Relaxed point defects in Ag2AlBO4 (I-4)

Each is one defect in a periodic cell, named by the atoms that it adds and removes. Nearby atoms may have rearranged, and its site needn't be the most stable one. Unless it was free, the lattice is the bulk crystal's, which may come from another functional.

O in place of one B atom (Ag16Al8B7O33, charge -2, atomic moments summing to 0.9 μB), loosely relaxed in r2SCAN:
64
Lattice="-9.6741 0 0 0 -9.6741 0 -4.837 -4.837 7.4273" pbc="T T T"
Al -7.349 -7.197 0
O -5.603 -3.303 0.404
O -2.782 -3.699 0.812
O -1.854 -5.913 0.944
O -6.751 -0.907 0.863
O -2.78 -8.598 1.047
O -6.861 -5.86 0.993
O -7.915 -8.484 1.061
O -7.959 -3.687 1.068
O -1.716 -1.114 1.115
Ag -4.99 -7.24 1.673
B -2.446 -4.777 1.71
B -7.261 -9.614 1.801
Ag -9.706 -2.526 1.842
B -2.282 -9.682 1.898
B -7.41 -4.833 1.88
Ag -4.573 -2.218 1.856
Ag -9.747 -7.319 1.997
O -3.686 -5.266 2.389
O -8.287 -10.27 2.648
O -3.426 -10.196 2.722
O -6.153 -9.039 2.654
O -8.559 -5.445 2.704
O -11.139 -4.333 2.729
O -10.915 -9.173 2.833
O -6.417 -4.381 2.857
Ag -2.717 -7.241 3.32
Al -4.81 -9.611 3.638
Al -4.904 -4.861 3.582
Ag -7.301 -2.434 3.575
Ag -12.081 -2.459 3.707
Al -9.566 -9.842 3.761
Al -9.855 -4.931 3.778
Ag -7.544 -7.209 4.069
O -5.343 -11.009 4.564
O -5.219 -6.27 4.57
O -10.901 -6.148 4.624
O -4.362 -3.515 4.601
O -10.254 -11.177 4.704
O -4.151 -8.419 4.736
O -9.251 -3.674 4.824
O -8.852 -8.83 4.957
B -4.816 -12.062 5.451
Ag -6.966 -9.766 5.509
Ag -11.882 -9.433 5.52
B -4.705 -7.266 5.534
Ag -7.027 -4.615 5.536
B -9.738 -12.228 5.622
Ag -12.305 -4.665 5.663
O -10.749 -7.087 5.805
O -8.13 -6.311 6.23
O -13.388 -11.528 6.258
O -5.891 -12.536 6.353
O -5.777 -7.796 6.379
O -13.347 -6.708 6.406
O -8.637 -11.653 6.456
O -10.801 -12.662 6.552
Ag -9.481 -9.688 6.998
Al -7.104 -7.144 7.326
Ag -9.633 -5.067 7.254
Al -7.227 -12.11 7.41
Ag -14.459 -9.709 7.371
Al -11.912 -7.238 7.377
Ag -14.471 -4.882 7.422

Ag in place of one O atom (Ag17Al8B8O31, charge +1), loosely relaxed in r2SCAN:
64
Lattice="-9.6741 0 0 0 -9.6741 0 -4.837 -4.837 7.4273" pbc="T T T"
Al -7.339 -2.35 0.044
Ag -4.885 -9.504 0.274
O -2.922 -8.643 0.938
O -6.745 -0.937 0.867
O -7.912 -8.518 1.033
O -1.801 -5.988 1.046
O -6.686 -5.913 0.979
O -7.779 -3.761 0.957
O -2.921 -3.828 0.954
O -1.838 -1.152 0.986
Ag -9.717 -2.629 1.718
B -2.464 -9.752 1.792
B -7.323 -9.659 1.781
Ag -4.811 -7.172 1.845
B -2.379 -4.888 1.845
B -7.223 -4.827 1.829
Ag -4.833 -2.476 1.849
Ag -9.681 -7.294 2.017
O -8.394 -10.427 2.488
O -3.618 -10.293 2.568
O -6.114 -4.278 2.643
O -11.124 -9.26 2.72
O -6.278 -9.16 2.706
O -3.453 -5.432 2.716
O -8.296 -5.335 2.734
O -10.985 -4.319 2.723
Al -9.784 -10.101 3.437
Al -4.884 -9.693 3.638
Ag -7.179 -7.225 3.613
Ag -11.961 -7.296 3.726
Al -9.621 -4.763 3.732
Al -4.806 -4.839 3.677
Ag -7.212 -2.437 3.682
Ag -2.472 -2.448 3.655
O -4.262 -8.353 4.6
O -10.303 -11.154 4.712
O -5.402 -10.984 4.71
Ag -9.35 -8.194 4.721
O -5.366 -6.19 4.653
O -4.323 -3.478 4.674
O -9.04 -3.488 4.767
O -10.242 -5.864 5.007
Ag -7.32 -9.723 5.384
B -4.833 -12.062 5.548
Ag -12.058 -9.636 5.469
B -4.811 -7.286 5.487
Ag -7.118 -4.754 5.52
B -9.674 -12.153 5.621
Ag -12.26 -4.716 5.579
B -9.779 -6.507 6.15
O -13.392 -6.742 6.312
O -5.886 -12.607 6.429
O -13.392 -11.515 6.359
O -5.881 -7.844 6.355
O -8.434 -6.515 6.436
O -10.761 -12.695 6.466
O -8.624 -11.544 6.483
O -10.593 -7.46 6.745
Ag -9.697 -9.627 7.243
Ag -4.852 -9.724 7.335
Al -12.112 -12.079 7.419
Al -7.235 -12.094 7.418
Al -7.18 -7.327 7.406
Ag -4.859 -4.866 7.382

Ag in place of one O atom (Ag17Al8B8O31, charge +3), loosely relaxed in r2SCAN:
64
Lattice="-9.6741 0 0 0 -9.6741 0 -4.837 -4.837 7.4273" pbc="T T T"
Al -7.23 -2.331 0.089
Ag -5.036 -9.471 0.213
Al -2.26 -2.411 0.186
O -2.969 -8.685 0.792
O -6.614 -5.913 0.93
O -7.696 -3.785 0.931
O -7.836 -8.5 0.975
O -1.908 -5.969 0.996
O -2.934 -3.761 1.073
O -6.765 -0.995 1.121
O -1.625 -1.156 1.355
Ag -9.581 -2.999 1.712
Ag -9.7 -7.261 1.794
Ag -4.81 -7.172 1.834
B -7.165 -4.864 1.803
B -7.374 -9.569 1.881
B -2.572 -9.529 1.871
B -2.428 -4.908 1.875
Ag -4.833 -2.467 1.956
O -3.66 -10.142 2.578
O -8.526 -10.082 2.659
O -3.502 -5.457 2.728
O -8.303 -5.42 2.655
O -6.146 -4.321 2.691
Al -10.213 -10.417 2.841
O -11.217 -8.955 2.753
O -6.344 -9.03 2.841
O -11.005 -4.419 2.787
Ag -7.29 -12.019 3.621
Ag -7.168 -7.13 3.619
Al -4.908 -9.625 3.702
Al -9.588 -4.862 3.73
Al -4.838 -4.879 3.714
Ag -2.547 -2.544 3.71
Ag -12.05 -7.138 3.89
O -10.313 -11.042 4.508
Ag -9.348 -8.573 4.487
O -5.42 -11.017 4.638
O -9.072 -3.47 4.656
O -4.334 -3.518 4.691
O -4.261 -8.366 4.755
O -5.359 -6.198 4.763
O -10.002 -6.145 4.897
B -9.7 -12.087 5.446
Ag -12.059 -9.661 5.433
B -4.857 -12.079 5.506
Ag -7.158 -4.751 5.516
Ag -7.139 -9.669 5.624
B -4.782 -7.266 5.602
Ag -12.136 -4.786 5.596
B -9.601 -6.699 6.104
O -10.785 -12.628 6.295
O -13.41 -11.528 6.317
O -8.649 -11.458 6.324
O -5.931 -12.594 6.384
O -13.337 -6.69 6.411
O -5.835 -7.806 6.524
O -8.334 -6.518 6.577
O -10.5 -7.532 6.753
Ag -9.634 -9.622 7.195
Al -7.303 -12.069 7.34
Ag -4.836 -9.834 7.298
Ag -4.82 -4.772 7.282
Al -12.086 -12.048 7.353

Ag in place of one O atom (Ag17Al8B8O31, charge +2, atomic moments summing to 0.7 μB), loosely relaxed in r2SCAN:
64
Lattice="-9.6741 0 0 0 -9.6741 0 -4.837 -4.837 7.4273" pbc="T T T"
Al -7.219 -2.345 0.069
Ag -5.011 -9.436 0.19
Al -2.259 -2.403 0.2
O -2.954 -8.663 0.815
O -7.827 -8.527 0.923
O -6.614 -5.937 0.928
O -7.684 -3.81 0.893
O -1.916 -5.959 0.991
O -2.93 -3.747 1.097
O -6.721 -1.004 1.07
O -1.643 -1.134 1.357
Ag -9.558 -2.996 1.717
B -7.352 -9.592 1.827
B -7.173 -4.886 1.792
B -2.574 -9.517 1.888
Ag -9.661 -7.282 1.865
Ag -4.853 -7.197 1.886
B -2.426 -4.908 1.883
Ag -4.846 -2.458 1.939
O -8.5 -10.161 2.566
O -3.658 -10.124 2.604
O -8.309 -5.431 2.63
O -3.512 -5.463 2.726
O -6.157 -4.338 2.687
Al -10.188 -10.402 2.825
O -11.208 -8.951 2.761
O -6.326 -9.035 2.775
O -11.007 -4.433 2.79
Ag -7.282 -12.008 3.596
Al -4.936 -9.618 3.699
Al -9.578 -4.87 3.716
Al -4.847 -4.876 3.712
Ag -2.553 -2.527 3.701
Ag -7.259 -7.206 3.782
Ag -12.027 -7.144 3.905
O -10.295 -11.071 4.475
O -5.428 -11.01 4.647
Ag -9.437 -8.602 4.593
O -9.057 -3.479 4.633
O -4.348 -3.509 4.684
O -4.292 -8.367 4.758
O -5.363 -6.193 4.761
O -10.011 -6.062 4.953
B -9.686 -12.098 5.431
Ag -12.037 -9.642 5.449
B -4.859 -12.07 5.51
Ag -7.168 -4.734 5.509
Ag -7.206 -9.63 5.552
B -4.779 -7.256 5.608
Ag -12.134 -4.783 5.569
B -9.588 -6.68 6.119
O -10.788 -12.623 6.269
O -13.407 -11.513 6.313
O -8.644 -11.499 6.317
O -5.921 -12.586 6.399
O -13.307 -6.692 6.376
O -5.801 -7.762 6.573
O -8.334 -6.471 6.63
O -10.482 -7.518 6.763
Ag -9.61 -9.64 7.241
Al -12.081 -12.057 7.336
Al -7.304 -12.06 7.342
Ag -4.883 -9.829 7.284
Ag -4.824 -4.785 7.283

Ag in place of one Al atom (Ag17Al7B8O32, charge -2), relaxed in r2SCAN:
64
Lattice="-9.6741 0 0 0 -9.6741 0 -4.837 -4.837 7.4273" pbc="T T T"
Ag -9.678 -4.879 0.015
Al -7.218 -2.445 0.006
Ag -4.901 -0.274 0.008
Ag -9.633 -9.658 0.052
Al -7.246 -7.341 0.124
O -3.175 -8.618 0.673
O -1.907 -1.04 0.828
O -1.88 -5.893 0.957
O -7.777 -3.792 0.988
O -2.984 -3.728 0.964
O -7.813 -8.694 1.096
O -6.742 -5.974 1.114
O -6.669 -1.17 1.055
B -2.471 -9.545 1.568
Ag -4.765 -7.243 1.84
B -2.416 -4.823 1.802
B -7.194 -9.759 1.946
B -7.256 -4.839 1.898
Ag -4.776 -2.417 1.888
Ag -9.611 -2.26 1.922
O -1.388 -8.752 2.097
Ag -9.484 -7.18 2.072
O -3.418 -10.089 2.605
O -11.003 -4.249 2.641
O -6.053 -9.118 2.671
O -3.488 -5.376 2.677
O -6.147 -4.29 2.732
O -8.349 -5.291 2.793
O -8.116 -10.35 2.859
Ag -2.428 -2.381 3.602
Ag -10.282 -9.875 3.674
Al -4.735 -9.653 3.685
Ag -12.006 -7.314 3.664
Al -4.801 -4.854 3.715
Al -9.729 -4.758 3.743
Ag -7.177 -7.308 3.775
Ag -7.232 -2.502 3.784
O -9.128 -8.109 4.583
O -5.204 -10.994 4.705
O -4.213 -8.313 4.704
O -5.337 -6.177 4.732
O -4.223 -3.534 4.723
O -10.324 -6.046 4.781
O -9.232 -3.468 4.809
O -10.656 -11.206 5.215
Ag -7.596 -9.715 5.234
B -9.65 -7.185 5.514
B -4.772 -12.1 5.574
B -4.793 -7.268 5.585
Ag -12.114 -4.782 5.622
Ag -7.261 -4.808 5.551
Ag -12.206 -9.613 5.697
B -9.773 -12.159 5.784
O -5.935 -12.616 6.338
O -8.528 -6.663 6.341
O -8.604 -11.478 6.42
O -5.872 -7.858 6.398
O -10.692 -7.77 6.438
O -13.398 -6.726 6.449
O -13.396 -11.654 6.509
O -10.631 -12.823 6.806
Al -7.231 -7.28 7.34
Al -7.243 -12.054 7.368
Ag -9.719 -9.666 7.377

Ag in place of one Al atom (Ag17Al7B8O32, charge -1, atomic moments summing to 1 μB), loosely relaxed in r2SCAN:
64
Lattice="-9.6741 0 0 0 -9.6741 0 -4.837 -4.837 7.4273" pbc="T T T"
Ag -9.625 -9.66 0.008
Ag -9.683 -4.849 0.028
Al -7.243 -2.444 0.009
Ag -4.865 -0.202 0.048
Al -7.241 -7.334 0.116
O -3.13 -8.636 0.692
O -1.882 -1.068 0.864
O -1.875 -5.9 0.971
O -7.786 -3.784 1.01
O -2.986 -3.733 0.977
O -6.656 -1.136 1.001
O -7.829 -8.676 1.084
O -6.737 -5.965 1.104
B -2.456 -9.58 1.587
Ag -4.779 -7.233 1.847
B -2.414 -4.82 1.815
B -7.21 -9.748 1.911
B -7.25 -4.835 1.904
Ag -4.801 -2.435 1.872
Ag -9.622 -2.266 1.934
Ag -9.504 -7.14 1.998
O -11.055 -8.76 2.131
O -3.4 -10.113 2.624
O -6.071 -9.135 2.665
O -3.485 -5.377 2.684
O -6.147 -4.28 2.736
O -11.002 -4.233 2.655
O -8.142 -10.371 2.809
O -8.34 -5.307 2.802
Ag -2.401 -12.039 3.64
Ag -10.266 -9.837 3.703
Al -4.745 -9.66 3.677
Ag -12.042 -7.286 3.673
Ag -7.203 -7.314 3.746
Al -9.725 -4.768 3.749
Al -4.802 -4.847 3.717
Ag -7.223 -2.491 3.786
O -9.124 -8.15 4.629
O -5.221 -10.996 4.703
O -4.223 -8.313 4.685
O -5.355 -6.174 4.722
O -4.208 -3.52 4.71
O -10.327 -6.066 4.775
O -9.215 -3.475 4.809
O -10.579 -11.165 5.199
Ag -7.51 -9.726 5.257
B -9.692 -7.197 5.538
Ag -7.248 -4.822 5.537
B -4.764 -12.095 5.571
B -4.815 -7.272 5.569
Ag -12.12 -4.806 5.618
Ag -12.236 -9.622 5.705
B -9.739 -12.17 5.782
O -5.912 -12.621 6.349
O -8.592 -11.493 6.431
O -5.911 -7.867 6.361
O -10.732 -7.786 6.431
O -8.567 -6.671 6.365
O -13.38 -11.627 6.49
O -13.433 -6.741 6.454
O -10.646 -12.825 6.765
Al -7.243 -7.286 7.346
Al -7.229 -12.057 7.366
Ag -9.711 -9.67 7.385

Al in place of one O atom (Ag16Al9B8O31, charge +1), loosely relaxed in r2SCAN:
64
Lattice="-9.6741 0 0 0 -9.6741 0 -4.837 -4.837 7.4273" pbc="T T T"
Ag -4.924 -9.507 0.025
Al -7.248 -7.223 0.098
Ag -0.036 -4.88 0.055
Ag -4.965 -4.833 0.055
Al -7.293 -2.61 0.069
Al -2.445 -2.477 0.064
O -7.619 -8.811 0.754
O -2.966 -8.55 0.883
O -6.577 -1.276 0.919
O -1.894 -1.056 0.903
O -2.015 -5.851 1.005
O -7.756 -3.911 1.131
O -3.075 -3.715 1.126
Ag -9.863 -7.455 1.35
O -6.732 -6.077 1.331
B -7.201 -9.867 1.691
Ag -4.617 -7.145 1.729
B -2.462 -9.68 1.761
Ag -9.743 -2.546 1.761
B -2.481 -4.82 1.915
Ag -4.891 -2.51 1.957
B -7.209 -4.891 2.058
O -8.392 -10.428 2.398
O -3.542 -10.214 2.593
O -6.196 -9.381 2.645
O -11.066 -9.165 2.654
O -11.018 -4.264 2.717
O -3.457 -5.383 2.878
O -6.162 -4.326 2.893
O -8.323 -5.353 3.033
Al -9.647 -9.816 3.447
Al -8.875 -7.057 3.447
Ag -6.564 -7.461 3.592
Ag -2.5 -12.081 3.744
Al -4.835 -9.778 3.689
Ag -2.439 -7.35 3.667
Ag -7.235 -12.003 3.82
Al -9.742 -4.614 3.804
Al -4.805 -4.852 3.861
O -10.256 -11.013 4.575
O -5.323 -11.078 4.725
O -4.363 -8.389 4.683
O -10.036 -6.242 4.657
O -5.364 -6.171 4.899
O -4.245 -3.552 4.879
O -9.127 -3.449 4.884
Ag -7.939 -9.16 5.216
Ag -12.084 -9.734 5.468
B -4.785 -12.066 5.633
B -9.664 -11.934 5.575
B -4.875 -7.382 5.66
Ag -12.082 -4.729 5.743
Ag -7.211 -4.734 5.666
B -9.831 -6.922 5.907
O -8.525 -11.282 6.257
O -10.813 -7.756 6.335
O -6.038 -7.947 6.416
O -5.865 -12.547 6.543
O -10.674 -12.367 6.531
O -13.36 -11.489 6.458
O -13.489 -6.951 6.548
O -8.644 -6.703 6.521
Al -7.322 -11.957 7.333
Ag -4.803 -4.982 7.343

Al in place of one O atom (Ag16Al9B8O31, charge +3), loosely relaxed in r2SCAN:
64
Lattice="-9.6741 0 0 0 -9.6741 0 -4.837 -4.837 7.4273" pbc="T T T"
Ag -0.03 -9.646 0.019
Al -2.523 -7.164 0.045
Ag -4.769 -9.504 0.095
Al -2.434 -2.406 0.36
O -6.562 -1.157 0.77
O -7.714 -8.677 0.879
O -7.787 -3.888 0.897
O -6.662 -6.029 1.003
O -2.057 -5.768 0.978
O -2.99 -8.506 1.11
O -1.863 -0.982 1.123
O -3.157 -3.681 1.26
B -7.152 -9.825 1.633
Ag -10.002 -7.137 1.714
B -7.258 -4.945 1.808
Ag -9.66 -2.674 1.84
Ag -4.905 -7.25 1.948
Ag -4.922 -2.355 1.947
B -2.416 -9.582 1.968
B -2.536 -4.831 1.989
O -8.328 -10.457 2.362
O -6.095 -9.326 2.545
O -8.387 -5.511 2.628
O -6.249 -4.369 2.706
O -10.935 -8.997 2.759
O -11.064 -4.329 2.795
O -3.415 -10.128 2.887
O -3.544 -5.456 2.883
Ag -7.848 -7.777 3.091
Al -9.593 -9.887 3.431
Ag -7.189 -2.431 3.615
Al -9.647 -4.868 3.681
Al -4.882 -9.706 3.757
Ag -12.122 -7.284 3.826
Al -4.95 -4.859 3.756
Ag -2.542 -2.467 3.764
O -10.189 -11.058 4.567
O -9.06 -3.536 4.653
O -5.483 -11.004 4.779
O -4.423 -8.366 4.815
O -10.113 -6.158 4.809
O -5.59 -6.223 4.795
O -4.461 -3.546 4.8
Ag -7.671 -9.695 5.201
Al -7.077 -7.189 5.176
Ag -12.038 -9.753 5.435
B -9.666 -12.12 5.467
Ag -12.177 -4.779 5.531
B -4.89 -12.058 5.627
B -4.782 -7.293 5.668
Ag -7.244 -4.454 5.652
B -9.758 -6.925 5.863
O -10.751 -12.666 6.293
O -8.6 -11.527 6.32
O -13.401 -11.514 6.368
O -10.624 -7.806 6.437
O -8.413 -6.802 6.371
O -13.416 -6.724 6.42
O -5.91 -12.525 6.614
O -6.026 -7.719 6.558
Al -12.064 -12.122 7.334
Ag -4.9 -9.751 7.41
Ag -9.669 -9.745 7.391
Al -12.084 -7.37 7.377

Al in place of one O atom (Ag16Al9B8O31, charge +2, atomic moments summing to 0.7 μB), loosely relaxed in r2SCAN:
64
Lattice="-9.6741 0 0 0 -9.6741 0 -4.837 -4.837 7.4273" pbc="T T T"
Ag -4.919 -9.544 0.043
Ag -0.029 -4.872 0.041
Ag -4.944 -4.822 0.036
Al -7.212 -7.233 0.079
Al -7.307 -2.594 0.081
Al -2.434 -2.49 0.057
O -7.701 -8.741 0.842
O -2.97 -8.55 0.861
O -6.616 -1.221 0.902
O -1.904 -1.061 0.897
O -1.955 -5.874 1.027
O -7.763 -3.911 1.133
O -3.072 -3.746 1.099
O -6.697 -6.062 1.296
Ag -9.855 -7.495 1.372
B -7.239 -9.842 1.718
B -2.475 -9.675 1.742
Ag -4.598 -7.149 1.707
Ag -9.758 -2.54 1.758
B -2.47 -4.829 1.913
Ag -4.899 -2.505 1.948
B -7.202 -4.901 2.039
O -8.409 -10.439 2.43
O -3.554 -10.206 2.576
O -11.071 -9.144 2.632
O -6.228 -9.376 2.672
O -11.03 -4.247 2.73
O -3.465 -5.391 2.854
O -6.182 -4.335 2.905
O -8.357 -5.414 2.988
Al -9.687 -9.831 3.445
Al -8.865 -7.099 3.546
Ag -6.555 -7.439 3.579
Ag -2.507 -12.048 3.714
Al -4.838 -9.774 3.689
Ag -2.451 -7.347 3.681
Ag -7.201 -11.992 3.825
Al -9.732 -4.602 3.793
Al -4.798 -4.843 3.857
O -10.269 -10.976 4.628
O -5.305 -11.073 4.739
O -4.358 -8.379 4.676
O -10.054 -6.223 4.676
O -9.091 -3.417 4.835
O -5.371 -6.162 4.893
O -4.21 -3.545 4.874
Ag -7.881 -9.187 5.19
Ag -12.119 -9.725 5.47
B -4.766 -12.069 5.641
B -9.654 -11.942 5.574
B -4.876 -7.376 5.652
Ag -7.215 -4.735 5.666
Ag -12.104 -4.764 5.756
B -9.838 -6.911 5.928
O -8.529 -11.275 6.279
O -6.032 -7.954 6.403
O -10.803 -7.755 6.37
O -5.85 -12.56 6.539
O -10.662 -12.441 6.51
O -13.357 -11.487 6.488
O -13.49 -6.941 6.538
O -8.619 -6.728 6.485
Al -7.3 -11.955 7.329
Ag -4.82 -4.989 7.332

Al in place of one O atom (Ag16Al9B8O31, charge +4, atomic moments summing to 0.7 μB), loosely relaxed in r2SCAN:
64
Lattice="-9.6741 0 0 0 -9.6741 0 -4.837 -4.837 7.4273" pbc="T T T"
Ag -0.053 -9.641 0.013
Al -2.5 -7.167 0.033
Ag -0.06 -4.935 0.015
Ag -4.816 -9.538 0.102
Al -2.437 -2.441 0.337
O -7.729 -8.687 0.866
O -7.787 -3.902 0.927
O -6.579 -1.162 0.871
O -6.654 -6.049 1.022
O -2.019 -5.802 0.999
O -3.012 -8.527 1.054
O -1.881 -1.007 1.103
O -3.148 -3.717 1.233
B -7.214 -9.818 1.669
Ag -9.988 -7.191 1.776
B -7.23 -4.944 1.819
Ag -9.663 -2.678 1.821
B -2.468 -9.599 1.923
Ag -4.819 -7.207 1.886
B -2.514 -4.839 1.982
Ag -4.886 -2.38 1.962
O -8.375 -10.422 2.408
O -6.222 -9.266 2.661
O -8.36 -5.532 2.68
O -6.228 -4.374 2.707
O -3.496 -10.143 2.81
O -11.011 -9.013 2.753
O -11.04 -4.311 2.78
O -3.513 -5.445 2.887
Ag -7.657 -7.62 2.961
Al -9.718 -9.964 3.385
Ag -7.177 -2.443 3.616
Al -9.655 -4.863 3.698
Al -4.89 -9.69 3.766
Ag -12.128 -7.27 3.839
Al -4.913 -4.839 3.75
Ag -2.534 -2.462 3.757
O -10.213 -11.047 4.618
O -9.058 -3.525 4.659
O -5.491 -10.981 4.794
O -4.389 -8.348 4.802
O -10.121 -6.181 4.793
O -5.541 -6.203 4.802
O -4.437 -3.513 4.78
Al -7.047 -7.104 5.135
Ag -7.623 -9.719 5.18
B -9.667 -12.129 5.49
Ag -12.079 -9.735 5.46
B -4.882 -12.048 5.625
Ag -12.19 -4.796 5.552
Ag -7.242 -4.437 5.64
B -4.774 -7.298 5.677
B -9.759 -6.927 5.859
O -10.745 -12.689 6.304
O -8.602 -11.521 6.336
O -8.401 -6.833 6.324
O -13.396 -11.504 6.368
O -10.622 -7.783 6.47
O -6.049 -7.736 6.5
O -13.43 -6.738 6.472
O -5.897 -12.537 6.6
Al -12.064 -12.126 7.326
Ag -9.66 -9.74 7.313
Al -12.082 -7.366 7.423

Al in place of one Ag atom (Ag15Al9B8O32, charge +2), loosely relaxed in r2SCAN:
64
Lattice="-9.6741 0 0 0 -9.6741 0 -4.837 -4.837 7.4273" pbc="T T T"
Al -7.275 -7.372 0.007
Al -2.399 -2.301 0.006
Ag -4.834 -9.673 0.059
O -8.135 -8.858 0.764
O -1.544 -0.814 0.766
O -1.832 -5.845 0.906
O -7.842 -3.829 0.906
O -6.753 -6.047 1.04
O -2.92 -3.627 1.039
O -2.936 -8.486 1.069
O -6.737 -1.185 1.067
Ag -4.825 -7.235 1.78
B -7.271 -4.88 1.814
B -2.399 -4.792 1.814
Ag -4.852 -2.434 1.776
B -7.318 -9.836 1.884
B -2.355 -9.509 1.887
Ag -9.692 -7.149 1.978
Ag -9.662 -2.523 1.979
O -3.499 -5.382 2.619
O -6.173 -4.288 2.616
O -8.413 -10.297 2.721
O -3.427 -10.184 2.665
O -6.251 -9.161 2.664
O -10.938 -9.052 2.726
O -8.34 -5.384 2.713
O -11.007 -4.289 2.712
Al -4.837 -4.833 3.624
Ag -12.055 -12.042 3.666
Al -4.838 -9.67 3.71
Ag -7.296 -7.308 3.661
Al -9.673 -4.837 3.709
Al -9.674 -9.675 3.796
Ag -2.47 -7.215 3.76
Ag -7.204 -2.461 3.753
O -10.22 -6.173 4.702
O -5.465 -6.095 4.693
O -4.214 -3.568 4.693
O -9.126 -3.505 4.707
O -5.352 -11.081 4.756
O -10.222 -11.014 4.799
O -9.125 -8.338 4.803
O -4.329 -8.256 4.752
Ag -7.361 -4.851 5.436
Ag -11.986 -4.822 5.445
B -4.675 -12.153 5.534
B -5.001 -7.185 5.534
B -9.63 -12.11 5.604
Ag -12.073 -9.687 5.643
Ag -7.273 -9.661 5.635
B -9.716 -7.238 5.604
O -6.024 -7.773 6.35
O -13.326 -11.571 6.352
O -8.468 -11.589 6.379
O -10.884 -7.759 6.377
O -10.685 -12.68 6.512
O -8.666 -6.67 6.512
O -5.653 -12.963 6.655
O -13.694 -6.386 6.652
Al -7.141 -12.109 7.411
Ag -9.67 -9.677 7.424
Ag -4.84 -9.672 7.361
Al -12.206 -7.239 7.412
Al -4.839 -4.84 7.416

B in place of one O atom (Ag16Al8B9O31, charge +1), loosely relaxed in r2SCAN:
64
Lattice="-9.6741 0 0 0 -9.6741 0 -4.837 -4.837 7.4273" pbc="T T T"
Ag -0.031 -9.661 0.019
Al -2.408 -7.24 0.048
Ag -0.037 -4.873 0.004
Al -2.354 -2.5 0.045
Al -7.367 -2.414 0.022
Ag -4.787 -9.64 0.059
O -6.656 -1.086 0.925
O -7.784 -8.584 0.952
O -6.689 -5.902 0.985
O -7.858 -3.759 1.037
O -1.944 -1.079 0.98
O -2.959 -8.586 1.052
O -1.882 -5.916 1.069
O -3.014 -3.758 1.063
B -7.211 -9.67 1.772
Ag -4.841 -7.17 1.841
Ag -4.835 -2.4 1.841
B -2.403 -9.683 1.886
Ag -9.654 -7.272 1.85
B -7.255 -4.843 1.854
B -2.432 -4.832 1.914
Ag -9.712 -2.398 1.894
O -8.312 -10.24 2.603
O -6.103 -9.134 2.595
O -10.927 -9.144 2.721
O -8.325 -5.455 2.744
O -10.996 -4.253 2.722
O -6.183 -4.281 2.695
O -3.452 -10.215 2.777
O -3.495 -5.378 2.79
Ag -7.246 -7.339 3.628
Ag -2.474 -7.314 3.619
Ag -7.245 -2.432 3.632
Al -9.559 -9.689 3.717
Al -4.836 -9.642 3.707
Al -9.668 -4.825 3.715
Al -4.871 -4.824 3.738
Ag -12.077 -12.094 3.76
O -10.144 -11.004 4.715
O -5.418 -10.959 4.74
O -4.324 -8.282 4.696
O -4.341 -3.457 4.704
O -10.33 -6.101 4.756
O -5.488 -6.144 4.752
O -9.067 -3.534 4.751
B -8.639 -8.161 5.211
Ag -7.243 -9.766 5.343
Ag -12.151 -9.714 5.511
B -10.047 -7.271 5.457
B -9.637 -12.11 5.589
B -4.852 -12.061 5.578
B -4.857 -7.218 5.589
Ag -12.168 -4.761 5.585
Ag -7.242 -4.778 5.579
O -8.513 -7.117 6.208
O -10.756 -12.646 6.39
O -13.415 -11.513 6.399
O -10.929 -7.827 6.385
O -13.434 -6.62 6.379
O -5.908 -12.596 6.468
O -8.592 -11.578 6.479
O -5.829 -7.794 6.521
Ag -9.647 -9.668 7.29
Al -12.077 -12.07 7.399

B in place of one O atom (Ag16Al8B9O31, charge +3), loosely relaxed in r2SCAN:
64
Lattice="-9.6741 0 0 0 -9.6741 0 -4.837 -4.837 7.4273" pbc="T T T"
Al -7.242 -7.199 0.043
Al -2.376 -7.192 0.011
Ag -4.865 -9.626 0.09
Ag -9.641 -4.873 0.07
Ag -4.942 -4.888 0.131
Al -7.446 -2.42 0.083
O -1.988 -1.107 0.769
O -2.99 -8.598 0.896
O -6.702 -1.03 0.874
O -7.836 -8.559 1.011
O -3.004 -3.826 1.028
O -1.821 -5.943 1.119
O -7.85 -3.764 1.12
O -6.745 -5.943 1.172
B -2.447 -9.715 1.711
B -7.266 -9.689 1.78
Ag -9.798 -2.432 1.831
Ag -9.659 -7.223 1.875
Ag -4.735 -7.211 1.863
B -2.408 -4.859 1.938
Ag -4.855 -2.444 1.859
B -7.258 -4.813 1.976
O -8.336 -10.334 2.588
O -3.505 -10.257 2.584
O -10.981 -9.214 2.561
O -6.199 -9.16 2.68
O -3.453 -5.419 2.821
O -11 -4.232 2.757
O -6.139 -4.248 2.754
O -8.311 -5.373 2.909
Ag -7.223 -7.293 3.461
Al -9.656 -9.774 3.568
Al -4.8 -9.692 3.633
Ag -2.357 -7.366 3.598
Ag -2.431 -12.053 3.726
Ag -7.233 -2.427 3.685
Al -4.83 -4.858 3.77
Al -9.673 -4.705 3.797
O -4.254 -8.327 4.609
O -5.325 -11.009 4.676
O -10.21 -10.931 4.747
O -5.49 -6.221 4.704
O -4.268 -3.518 4.769
O -9.08 -3.425 4.83
B -8.464 -8.224 4.927
O -10.319 -5.968 4.922
Ag -7.15 -9.808 5.373
Ag -12.127 -9.689 5.471
B -4.885 -7.328 5.499
B -4.791 -12.057 5.581
B -9.626 -11.983 5.641
Ag -7.193 -4.73 5.603
Ag -12.174 -4.655 5.66
B -10.062 -6.923 5.826
O -8.616 -7.337 5.947
O -6.019 -8.013 6.256
O -13.362 -11.485 6.4
O -8.499 -11.364 6.41
O -5.864 -12.555 6.46
O -10.876 -7.724 6.512
O -13.596 -6.802 6.464
O -10.655 -12.501 6.553
Al -7.192 -7.443 7.411
Ag -4.828 -4.824 7.354
